Relaxed surfaces of Cu2CdSiSe4 (Pmn21)

Miller indices refer to the conventional cell with roughly a = 8.1 Å, b = 6.9 Å, c = 6.6 Å. A slab's termination, or an adsorbate's site, needn't be the most stable one. Unless it was free, the lattice is the bulk crystal's, which may come from another functional.

A (010) slab (4 Cd, 8 Cu, 16 Se and 4 Si atoms), relaxed in r2SCAN:
32
Lattice="6.5691 0 0 0 8.0161 0 0 0 25.8582" pbc="T T F"
Se 5.691 2.188 7.139
Se 5.691 5.828 7.139
Cu 3.506 2.055 7.946
Se 2.209 4.008 7.929
Cu 3.506 5.961 7.946
Si 6.467 4.008 8.283
Cd 6.406 0 8.474
Se 2.544 0 8.583
Cd 3.237 4.008 10.426
Se 5.909 4.008 10.526
Si 3.211 0 10.786
Se 5.507 0 10.958
Cu 6.55 2.022 11.736
Cu 6.55 5.994 11.736
Se 2.385 1.858 11.851
Se 2.385 6.158 11.851
Se 5.669 2.15 14.007
Se 5.669 5.866 14.007
Cu 3.266 1.986 14.123
Cu 3.266 6.03 14.123
Se 2.222 4.008 14.9
Si 6.495 4.008 15.072
Se 2.625 0 15.332
Cd 6.522 0 15.432
Se 5.828 4.008 17.276
Cd 3.122 4.008 17.384
Si 3.182 0 17.575
Se 5.494 0 17.929
Cu 0.221 1.953 17.912
Cu 0.221 6.064 17.912
Se 2.406 1.82 18.72
Se 2.406 6.196 18.72

A (120) slab (8 Cd, 16 Cu, 32 Se and 8 Si atoms), relaxed in r2SCAN:
64
Lattice="6.5691 0 0 0 17.4183 0 0 0 27.9387" pbc="T T F"
Se 5.615 2.954 7.205
Se 2.671 5.719 7.506
Cu 3.416 3.521 7.892
Cd 0.27 5.015 8.198
Se 2.186 1.625 8.557
Se 5.658 17.011 8.625
Si 6.44 1.7 8.925
Cu 3.472 17.29 9.416
Si 3.209 6.557 9.576
Se 5.529 6.732 9.665
Se 2.483 8.685 9.738
Se 5.669 13.099 10.281
Cu 0.292 8.543 10.445
Cd 6.401 15.592 10.744
Cd 3.249 2.655 10.848
Se 2.53 15.668 10.849
Se 5.926 2.715 10.945
Cu 3.488 13.517 11.009
Cu 6.564 5.086 11.106
Se 2.409 5.189 11.268
Cu 3.137 9.525 11.873
Se 5.572 9.851 11.879
Se 2.194 11.765 11.857
Si 6.473 11.968 12.089
Cu 6.544 1.406 12.87
Si 3.206 16.582 12.852
Se 2.382 1.294 13.027
Se 5.503 16.662 12.978
Se 5.675 5.756 13.329
Cu 3.275 5.952 13.408
Se 2.589 8.232 13.814
Cd 6.495 8.294 13.856
Cd 3.21 12.813 14.083
Se 5.874 12.875 14.124
Cu 6.559 15.155 14.531
Se 2.39 15.352 14.61
Se 5.666 2.395 14.912
Se 2.218 4.445 14.961
Cu 3.26 2.283 15.069
Si 6.491 4.525 15.087
Si 3.188 9.139 15.849
Se 5.479 9.343 16.081
Se 2.287 11.257 16.06
Cu 6.422 11.582 16.066
Se 5.694 15.918 16.671
Cu 3.279 16.022 16.833
Cu 0.203 7.59 16.93
Se 2.642 0.974 16.993
Cd 6.533 1.034 17.091
Se 5.815 5.44 17.09
Cd 3.117 5.515 17.194
Cu 3.576 12.565 17.493
Se 2.384 8.008 17.658
Se 5.768 12.422 18.201
Se 2.244 14.376 18.274
Si 6.493 14.551 18.363
Cu 0.188 3.818 18.522
Si 3.155 1.989 19.014
Se 2.373 4.096 19.313
Se 5.47 2.064 19.382
Cd 3.555 16.092 19.741
Cu 0.131 0.168 20.046
Se 5.956 15.388 20.432
Se 2.331 0.735 20.734

A (110) slab (4 Cd, 8 Cu, 16 Se and 4 Si atoms), relaxed in r2SCAN:
32
Lattice="6.5691 0 0 0 10.5178 0 0 0 23.7357" pbc="T T F"
Se 2.647 7.758 7.189
Se 5.6 5.028 7.655
Cd 0.222 7.308 7.981
Cu 3.403 5.755 8.16
Se 2.472 0.739 8.353
Si 3.184 9.194 8.9
Se 5.505 9.369 8.903
Cu 0.301 0.781 9.123
Se 2.169 4.225 9.445
Si 6.447 4.44 9.691
Cu 3.108 2.113 10.192
Se 5.553 2.389 10.174
Cu 6.553 8.306 10.802
Se 2.388 8.469 10.952
Cd 3.219 5.93 11.206
Se 5.882 6 11.298
Se 2.597 1.463 12.438
Cd 6.504 1.533 12.53
Se 5.672 9.512 12.783
Cu 3.268 9.675 12.934
Cu 6.392 5.35 13.543
Se 2.269 5.074 13.562
Si 3.162 3.023 14.044
Se 5.454 3.238 14.29
Cu 3.585 6.682 14.613
Se 2.221 8.612 14.833
Si 6.469 8.787 14.836
Se 5.756 6.724 15.382
Cu 0.118 1.708 15.576
Cd 3.506 0.155 15.754
Se 2.315 2.435 16.081
Se 5.932 10.223 16.546

A (230) slab (12 Cd, 24 Cu, 48 Se and 12 Si atoms), relaxed in r2SCAN with the first 48 atoms held:
96
Lattice="6.5691 0 0 0 27.6366 0 0 0 28.1417" pbc="T T F"
Se 5.682 22.909 11.14
Cu 3.284 9.293 11.169
Si 3.236 16.226 11.176
Cu 3.284 23.141 11.152
Se 2.625 25.464 11.222
Cd 6.534 25.451 11.199
Se 2.397 18.367 11.253
Se 5.533 16.325 11.351
Se 2.248 21.775 12.841
Se 5.682 19.733 12.939
Cu 6.568 1.17 13.022
Cd 3.25 12.649 12.993
Se 5.91 12.635 12.969
Cu 6.568 14.958 13.039
Si 6.52 21.874 13.015
Se 5.682 5.603 13.115
Cu 3.284 5.835 13.127
Se 2.397 15.19 13.052
Cu 3.284 19.624 13.144
Se 2.397 1.061 13.228
Cd 6.534 8.145 13.174
Se 2.625 8.158 13.197
Si 3.236 26.557 13.151
Se 5.533 26.656 13.326
Se 2.248 4.469 14.816
Se 5.682 2.427 14.914
Se 5.91 22.966 14.944
Si 6.52 4.568 14.99
Cu 6.568 11.501 14.997
Cd 3.25 22.979 14.968
Cu 6.568 25.289 15.014
Se 2.397 25.521 15.027
Cu 3.284 2.318 15.119
Si 3.236 9.251 15.126
Se 5.682 15.934 15.09
Cu 3.284 16.166 15.102
Cd 6.534 18.476 15.149
Se 2.397 11.392 15.203
Se 2.625 18.489 15.172
Se 5.533 9.35 15.301
Se 2.248 14.799 16.791
Cd 3.25 5.673 16.943
Se 5.91 5.66 16.92
Se 5.682 12.757 16.889
Cu 6.568 7.983 16.989
Se 2.397 8.215 17.002
Si 6.52 14.898 16.965
Cu 6.568 21.831 16.972
Se 5.645 2.156 7.215
Se 2.705 4.967 7.245
Cu 3.459 2.826 7.835
Cd 0.311 4.302 7.969
Se 2.222 1.03 8.721
Se 5.715 26.602 8.952
Si 6.471 1.097 9.065
Se 5.676 12.496 9.139
Si 3.239 5.987 9.234
Se 2.565 8.128 9.164
Se 2.714 15.262 9.167
Se 5.564 6.084 9.325
Cu 0.352 7.957 9.748
Cu 3.526 26.99 9.675
Cu 3.482 13.121 9.757
Cd 0.288 14.684 9.842
Se 2.25 11.435 10.829
Cd 3.253 2.241 10.936
Se 5.939 2.288 10.983
Cu 0.024 4.66 10.981
Se 5.655 9.431 11.033
Si 6.519 11.548 11.043
Se 2.438 4.815 11.073
Cu 0.206 18.204 11.665
Cu 3.49 12.921 16.476
Si 3.234 19.576 17.099
Se 2.371 21.694 17.109
Se 5.723 26.309 17.069
Se 2.654 1.2 17.159
Cd 6.538 1.247 17.206
Cu 3.309 26.464 17.16
Se 5.534 19.689 17.313
Cd 3.573 16.441 18.3
Cu 0.198 18.003 18.384
Cu 3.636 23.167 18.394
Cu 0.241 4.134 18.467
Se 2.279 25.04 18.816
Si 6.523 25.137 18.908
Se 5.998 15.863 18.974
Se 2.391 18.629 19.002
Se 5.849 22.996 18.978
Si 3.186 2.39 19.077
Se 2.43 4.522 19.19
Se 5.506 2.458 19.421
Cd 3.595 26.822 20.173
Cu 0.175 0.662 20.307
Se 2.361 1.331 20.926
Se 5.989 26.157 20.896
